Relaxed surfaces of Zr32C31 (Pm-3m)

Miller indices refer to the conventional cell with roughly a = 9.4 Å. A slab's termination, or an adsorbate's site, needn't be the most stable one. Unless it was free, the lattice is the bulk crystal's, which may come from another functional.

A (100) slab (31 C and 32 Zr atoms), relaxed in r2SCAN with the first 32 atoms held:
63
Lattice="9.4257 0 0 0 9.4257 0 0 0 22.079" pbc="T T F"
Zr 0 0 6.349
C 2.356 0 6.284
Zr 4.713 0 6.347
C 7.07 0 6.284
C 0 2.356 6.284
C 4.713 2.357 6.288
Zr 0 4.713 6.347
C 2.357 4.713 6.288
C 7.069 4.713 6.288
C 0 7.07 6.284
C 4.713 7.069 6.288
Zr 2.357 2.357 6.353
Zr 7.069 2.357 6.353
Zr 4.713 4.713 6.35
Zr 2.357 7.069 6.353
Zr 7.069 7.069 6.353
C 0 0 8.616
Zr 2.353 0 8.616
C 4.713 0 8.616
Zr 7.073 0 8.616
Zr 4.713 2.339 8.616
Zr 0 2.353 8.616
C 2.356 2.356 8.616
C 7.07 2.356 8.616
C 0 4.713 8.616
Zr 2.339 4.713 8.616
C 4.713 4.713 8.616
Zr 7.086 4.713 8.616
Zr 0 7.073 8.616
C 2.356 7.07 8.616
Zr 4.713 7.086 8.616
C 7.07 7.07 8.616
Zr 0 0 10.941
Zr 4.713 0 10.93
Zr 0 4.713 10.93
Zr 4.713 4.713 10.885
C 2.353 0 10.981
C 7.073 0 10.981
C 0 2.353 10.981
Zr 2.359 2.359 10.955
C 4.713 2.358 11.003
Zr 7.066 2.359 10.955
C 2.358 4.713 11.003
C 7.067 4.713 11.003
C 0 7.073 10.981
Zr 2.359 7.066 10.955
C 4.713 7.067 11.003
Zr 7.066 7.066 10.955
Zr 2.326 0 13.221
Zr 7.1 0 13.221
Zr 4.713 2.235 13.244
Zr 0 2.326 13.221
Zr 2.235 4.713 13.244
Zr 7.191 4.713 13.244
Zr 0 7.1 13.221
Zr 4.713 7.191 13.244
C 0 0 13.287
C 4.713 0 13.278
C 2.368 2.368 13.326
C 7.057 2.368 13.326
C 0 4.713 13.278
C 2.368 7.057 13.326
C 7.057 7.057 13.326

A (100) slab (31 C and 32 Zr atoms), relaxed in r2SCAN with the first 31 atoms held:
63
Lattice="9.4257 0 0 0 9.4257 0 0 0 22.079" pbc="T T F"
C 2.372 2.372 6.248
C 7.054 2.372 6.248
C 2.372 7.054 6.248
C 7.054 7.054 6.248
C 0 0 6.283
C 4.713 0 6.293
Zr 4.713 2.239 6.336
C 0 4.713 6.293
Zr 2.239 4.713 6.336
Zr 7.187 4.713 6.336
Zr 4.713 7.187 6.336
Zr 2.328 0 6.353
Zr 7.098 0 6.353
Zr 0 2.328 6.353
Zr 0 7.098 6.353
Zr 0 0 8.61
C 2.356 0 8.607
Zr 4.713 0 8.624
C 7.07 0 8.607
C 0 2.356 8.607
Zr 2.359 2.359 8.604
C 4.713 2.366 8.597
Zr 7.067 2.359 8.604
Zr 0 4.713 8.624
C 2.366 4.713 8.597
C 7.059 4.713 8.597
C 0 7.07 8.607
Zr 2.359 7.067 8.604
C 4.713 7.059 8.597
Zr 7.067 7.067 8.604
Zr 4.713 4.713 8.697
Zr 2.354 0 10.948
Zr 7.072 0 10.948
Zr 0 2.354 10.948
C 4.713 4.713 10.943
Zr 0 7.072 10.948
C 0 0 10.975
C 4.713 0 10.97
Zr 4.713 2.346 10.953
C 2.356 2.356 10.967
C 7.069 2.356 10.967
C 0 4.713 10.97
Zr 2.346 4.713 10.953
Zr 7.08 4.713 10.953
C 2.356 7.069 10.967
Zr 4.713 7.08 10.953
C 7.069 7.069 10.967
Zr 0 0 13.227
Zr 4.713 0 13.227
Zr 2.357 2.357 13.223
Zr 7.069 2.357 13.223
Zr 0 4.713 13.227
Zr 4.713 4.713 13.224
Zr 2.357 7.069 13.223
Zr 7.069 7.069 13.223
C 2.357 0 13.292
C 7.069 0 13.292
C 0 2.357 13.292
C 4.713 2.358 13.287
C 2.358 4.713 13.287
C 7.067 4.713 13.287
C 0 7.069 13.292
C 4.713 7.067 13.287

A (100) slab with CO added as an adsorbate (32 C, 1 O and 32 Zr atoms), relaxed in r2SCAN with the first 32 atoms held:
65
Lattice="9.4257 0 0 0 9.4257 0 0 0 22.079" pbc="T T F"
Zr 0 0 6.349
C 2.356 0 6.284
Zr 4.713 0 6.347
C 7.07 0 6.284
C 0 2.356 6.284
C 4.713 2.357 6.288
Zr 0 4.713 6.347
C 2.357 4.713 6.288
C 7.069 4.713 6.288
C 0 7.07 6.284
C 4.713 7.069 6.288
Zr 2.357 2.357 6.353
Zr 7.069 2.357 6.353
Zr 4.713 4.713 6.35
Zr 2.357 7.069 6.353
Zr 7.069 7.069 6.353
C 0 0 8.616
Zr 2.353 0 8.616
C 4.713 0 8.616
Zr 7.073 0 8.616
Zr 4.713 2.339 8.616
Zr 0 2.353 8.616
C 2.356 2.356 8.616
C 7.07 2.356 8.616
C 0 4.713 8.616
Zr 2.339 4.713 8.616
C 4.713 4.713 8.616
Zr 7.086 4.713 8.616
Zr 0 7.073 8.616
C 2.356 7.07 8.616
Zr 4.713 7.086 8.616
C 7.07 7.07 8.616
Zr 0.002 0.002 10.945
Zr 9.411 4.713 10.95
Zr 4.713 9.411 10.95
C 7.071 0.003 10.974
Zr 2.351 2.351 10.953
C 4.71 2.35 11
Zr 7.07 2.353 10.953
C 9.422 2.354 10.983
C 2.35 4.711 11
Zr 4.725 4.725 10.986
C 7.078 4.709 10.972
C 0.003 7.071 10.974
Zr 2.353 7.07 10.953
C 4.709 7.078 10.972
Zr 7.066 7.067 10.959
C 2.354 9.422 10.983
Zr 4.709 2.276 13.23
Zr 9.419 2.345 13.236
Zr 2.276 4.709 13.23
C 7.129 7.129 13.249
Zr 9.421 7.086 13.227
Zr 2.345 9.419 13.236
Zr 7.085 9.421 13.227
C 0.005 0.005 13.289
C 2.356 2.356 13.3
C 7.082 2.365 13.296
C 4.705 4.706 13.279
Zr 7.081 4.715 13.274
C 9.422 4.708 13.293
C 2.365 7.083 13.296
Zr 4.714 7.081 13.274
C 4.708 9.422 13.293
O 5.224 5.224 14.46

A (100) slab with CO added as an adsorbate (32 C, 1 O and 32 Zr atoms), relaxed in r2SCAN with the first 32 atoms held:
65
Lattice="9.4257 0 0 0 9.4257 0 0 0 22.079" pbc="T T F"
Zr 0 0 6.349
C 2.356 0 6.284
Zr 4.713 0 6.347
C 7.07 0 6.284
C 0 2.356 6.284
C 4.713 2.357 6.288
Zr 0 4.713 6.347
C 2.357 4.713 6.288
C 7.069 4.713 6.288
C 0 7.07 6.284
C 4.713 7.069 6.288
Zr 2.357 2.357 6.353
Zr 7.069 2.357 6.353
Zr 4.713 4.713 6.35
Zr 2.357 7.069 6.353
Zr 7.069 7.069 6.353
C 0 0 8.616
Zr 2.353 0 8.616
C 4.713 0 8.616
Zr 7.073 0 8.616
Zr 4.713 2.339 8.616
Zr 0 2.353 8.616
C 2.356 2.356 8.616
C 7.07 2.356 8.616
C 0 4.713 8.616
Zr 2.339 4.713 8.616
C 4.713 4.713 8.616
Zr 7.086 4.713 8.616
Zr 0 7.073 8.616
C 2.356 7.07 8.616
Zr 4.713 7.086 8.616
C 7.07 7.07 8.616
Zr 0 0 10.95
C 2.354 0 10.982
Zr 4.713 0 10.954
C 7.072 0 10.982
C 4.713 2.337 10.986
C 0 2.354 10.982
Zr 2.353 2.353 10.953
Zr 7.072 2.353 10.953
Zr 0 4.713 10.954
C 2.337 4.713 10.986
Zr 4.713 4.713 10.992
C 7.088 4.713 10.986
C 0 7.072 10.982
Zr 2.353 7.072 10.953
C 4.713 7.088 10.986
Zr 7.072 7.072 10.953
C 4.713 4.713 13.124
Zr 2.345 0 13.235
Zr 7.081 0 13.235
Zr 0 2.345 13.235
Zr 0 7.081 13.235
C 0 0 13.29
C 4.713 0 13.284
C 2.348 2.348 13.299
Zr 4.713 2.316 13.254
C 7.077 2.348 13.299
C 0 4.713 13.284
Zr 2.316 4.713 13.254
Zr 7.11 4.713 13.254
C 2.348 7.077 13.299
Zr 4.713 7.11 13.254
C 7.077 7.077 13.299
O 4.713 4.713 14.47

A (100) slab (31 C and 32 Zr atoms), relaxed in HSE06+D4 with the first 32 atoms held:
63
Lattice="9.4257 0 0 0 9.4257 0 0 0 22.079" pbc="T T F"
Zr 0 0 6.349
C 2.356 0 6.284
Zr 4.713 0 6.347
C 7.07 0 6.284
C 0 2.356 6.284
C 4.713 2.357 6.288
Zr 0 4.713 6.347
C 2.357 4.713 6.288
C 7.069 4.713 6.288
C 0 7.07 6.284
C 4.713 7.069 6.288
Zr 2.357 2.357 6.353
Zr 7.069 2.357 6.353
Zr 4.713 4.713 6.35
Zr 2.357 7.069 6.353
Zr 7.069 7.069 6.353
C 0 0 8.616
Zr 2.353 0 8.616
C 4.713 0 8.616
Zr 7.073 0 8.616
Zr 4.713 2.339 8.616
Zr 0 2.353 8.616
C 2.356 2.356 8.616
C 7.07 2.356 8.616
C 0 4.713 8.616
Zr 2.339 4.713 8.616
C 4.713 4.713 8.616
Zr 7.086 4.713 8.616
Zr 0 7.073 8.616
C 2.356 7.07 8.616
Zr 4.713 7.086 8.616
C 7.07 7.07 8.616
Zr 0 0 10.911
C 2.352 0 10.949
Zr 4.713 0 10.902
C 7.073 0 10.949
C 0 2.352 10.949
Zr 2.358 2.358 10.928
Zr 7.067 2.358 10.928
Zr 0 4.713 10.902
Zr 4.713 4.713 10.868
C 0 7.073 10.949
Zr 2.358 7.067 10.928
Zr 7.067 7.067 10.928
C 4.713 2.357 10.972
C 2.357 4.713 10.972
C 7.068 4.713 10.972
C 4.713 7.068 10.972
C 0 0 13.239
Zr 2.323 0 13.169
C 4.713 0 13.224
Zr 7.103 0 13.169
Zr 4.713 2.227 13.195
Zr 0 2.323 13.169
C 0 4.713 13.224
Zr 2.227 4.713 13.195
Zr 7.198 4.713 13.195
Zr 0 7.103 13.169
Zr 4.713 7.198 13.195
C 2.365 2.365 13.277
C 7.06 2.365 13.277
C 2.365 7.06 13.277
C 7.06 7.06 13.277

A (100) slab with CO added as an adsorbate (32 C, 1 O and 32 Zr atoms), relaxed in HSE06+D4 with the first 32 atoms held:
65
Lattice="9.4257 0 0 0 9.4257 0 0 0 22.079" pbc="T T F"
Zr 0 0 6.349
C 2.356 0 6.284
Zr 4.713 0 6.347
C 7.07 0 6.284
C 0 2.356 6.284
C 4.713 2.357 6.288
Zr 0 4.713 6.347
C 2.357 4.713 6.288
C 7.069 4.713 6.288
C 0 7.07 6.284
C 4.713 7.069 6.288
Zr 2.357 2.357 6.353
Zr 7.069 2.357 6.353
Zr 4.713 4.713 6.35
Zr 2.357 7.069 6.353
Zr 7.069 7.069 6.353
C 0 0 8.616
Zr 2.353 0 8.616
C 4.713 0 8.616
Zr 7.073 0 8.616
Zr 4.713 2.339 8.616
Zr 0 2.353 8.616
C 2.356 2.356 8.616
C 7.07 2.356 8.616
C 0 4.713 8.616
Zr 2.339 4.713 8.616
C 4.713 4.713 8.616
Zr 7.086 4.713 8.616
Zr 0 7.073 8.616
C 2.356 7.07 8.616
Zr 4.713 7.086 8.616
C 7.07 7.07 8.616
Zr 0.002 0.002 10.917
C 7.071 0.004 10.942
Zr 2.35 2.35 10.923
Zr 7.071 2.353 10.924
C 7.079 4.71 10.939
Zr 9.41 4.713 10.921
C 0.004 7.071 10.942
Zr 2.353 7.071 10.924
C 4.71 7.08 10.939
Zr 7.066 7.066 10.929
Zr 4.713 9.41 10.921
C 4.711 2.349 10.967
C 9.422 2.354 10.952
C 2.349 4.711 10.967
Zr 4.725 4.725 10.96
C 2.354 9.422 10.952
C 0.009 0.009 13.232
C 4.713 0.003 13.235
Zr 4.708 2.274 13.175
Zr 9.419 2.345 13.186
C 2.36 2.36 13.246
C 7.085 2.369 13.243
C 0.002 4.713 13.234
Zr 2.274 4.708 13.175
C 4.723 4.724 13.212
Zr 7.079 4.715 13.218
C 2.369 7.085 13.243
Zr 4.715 7.079 13.218
C 7.135 7.136 13.198
Zr 9.42 7.087 13.176
Zr 2.344 9.419 13.186
Zr 7.087 9.42 13.176
O 5.231 5.231 14.391

A (100) slab with F added as an adsorbate (31 C, 1 F and 32 Zr atoms), relaxed in r2SCAN with the first 32 atoms held:
64
Lattice="9.4257 0 0 0 9.4257 0 0 0 22.079" pbc="T T F"
Zr 0 0 6.349
C 2.356 0 6.284
Zr 4.713 0 6.347
C 7.07 0 6.284
C 0 2.356 6.284
C 4.713 2.357 6.288
Zr 0 4.713 6.347
C 2.357 4.713 6.288
C 7.069 4.713 6.288
C 0 7.07 6.284
C 4.713 7.069 6.288
Zr 2.357 2.357 6.353
Zr 7.069 2.357 6.353
Zr 4.713 4.713 6.35
Zr 2.357 7.069 6.353
Zr 7.069 7.069 6.353
C 0 0 8.616
Zr 2.353 0 8.616
C 4.713 0 8.616
Zr 7.073 0 8.616
Zr 4.713 2.339 8.616
Zr 0 2.353 8.616
C 2.356 2.356 8.616
C 7.07 2.356 8.616
C 0 4.713 8.616
Zr 2.339 4.713 8.616
C 4.713 4.713 8.616
Zr 7.086 4.713 8.616
Zr 0 7.073 8.616
C 2.356 7.07 8.616
Zr 4.713 7.086 8.616
C 7.07 7.07 8.616
Zr 4.713 4.713 10.848
Zr 0 0 10.942
Zr 4.713 0 10.925
Zr 0 4.713 10.925
C 2.354 0 10.986
C 7.072 0 10.986
C 0 2.354 10.986
Zr 2.354 2.354 10.951
C 4.713 2.365 11.019
Zr 7.073 2.354 10.951
C 2.366 4.713 11.019
C 7.061 4.713 11.019
C 0 7.072 10.986
Zr 2.354 7.072 10.951
C 4.713 7.06 11.019
Zr 7.073 7.072 10.951
Zr 2.328 0 13.227
Zr 7.099 0 13.227
Zr 4.713 2.218 13.231
Zr 0.001 2.328 13.227
Zr 2.219 4.713 13.231
Zr 7.208 4.713 13.23
Zr 0.001 7.098 13.227
Zr 4.713 7.207 13.23
C 0.001 0 13.301
C 4.714 0 13.299
C 2.37 2.369 13.337
C 7.057 2.37 13.337
C 0.001 4.713 13.299
C 2.37 7.057 13.337
C 7.057 7.056 13.336
F 4.713 4.714 13.421
